Computed properties of Ni2CoAuSe8 (C2/m)

This crystal was derived from NiAuTe4 (P2/m; itself a constructed crystal) by replacing 50% of the Au by Cu in an ordered pattern, then replacing Te by Se, then replacing Cu by Co.

Structure relaxed by r2SCAN in the program VASP. Also run on that structure: optPBE-vdW (VASP). Relaxed separately: PBEsol (GPAW) and the machine-learned potential PET-OMat-S.

Computing times, on virtual CPUs of a shared Intel Xeon server
Method | k-points | One run
r2SCAN (VASP) | 6×6×6 | not given
r2SCAN (GPAW) | 6×6×6 | 27 min on 8 CPUs
PBEsol (GPAW) | 6×6×6 | 11 min on 8 CPUs
optPBE-vdW (VASP) | 6×6×6 | not given
PET-OMat-S | n/a | under 1 s on 1 CPU
PBEsol+DMFT (w2dynamics) | 6×6×6 | not given
One run is the wall time to compute the 12-atom cell from scratch, at fixed geometry with those k-points, plus any analysis of its bands, orbitals and charges, which differs between methods. DMFT's k-points and times are for primitive cells, which can have fewer atoms, and one run covers its bands and all the iterations of its loop.

The properties listed below are for a state with no moment on Co or Ni. optPBE-vdW is a nonlocal van der Waals functional whose exchange was fitted to molecular dimers. The density of states is a broadened average over interpolated bands, and can be 20% or more from the value at the Fermi level itself.

Method | Formation energy (eV/atom) | Volume per atom (Å³) | Bulk modulus (GPa) | Density of states within 0.4 eV of E_F (states/eV per atom)
r2SCAN | −0.216 | 19.54 | n/a | 0.42
PBEsol | −0.241 | 18.04 | n/a | 0.49
PET-OMat-S | −0.192 | 19.32 | 43 | n/a
optPBE-vdW | n/a | n/a | n/a | 0.49

It has no band gap in r2SCAN, and the states at the Fermi level are mainly Se p and Ni d. Dynamical mean-field theory (PBEsol+DMFT in w2dynamics; U = 7.3 eV and J = 0.88 eV on Co d; U = 8.5 eV and J = 0.93 eV on Ni d; a static U of 3 eV on Se p) describes the paramagnet at 600 K. Such results depend on U and J, and some true Mott insulators stay metals. The paramagnet is a Fermi liquid. It has a mass enhancement of 1.1 and no large unscreened d moment.

At 0 K, PET-OMat-S finds no imaginary vibration in a supercell of 48 atoms.

Monoclinic, C2/m (No. 12), with a = 10.310 Å, b = 7.263 Å, c = 8.084 Å, β = 129.2°
Ni 4e (1/4, 1/4, 0)
Se 8j (0.2907, 0.268, 0.327), 4i (0.0503, 0, 0.833), 4i (0.4446, 0, 0.144)
Co 2c (0, 0, 1/2)
Au 2d (0, 1/2, 1/2)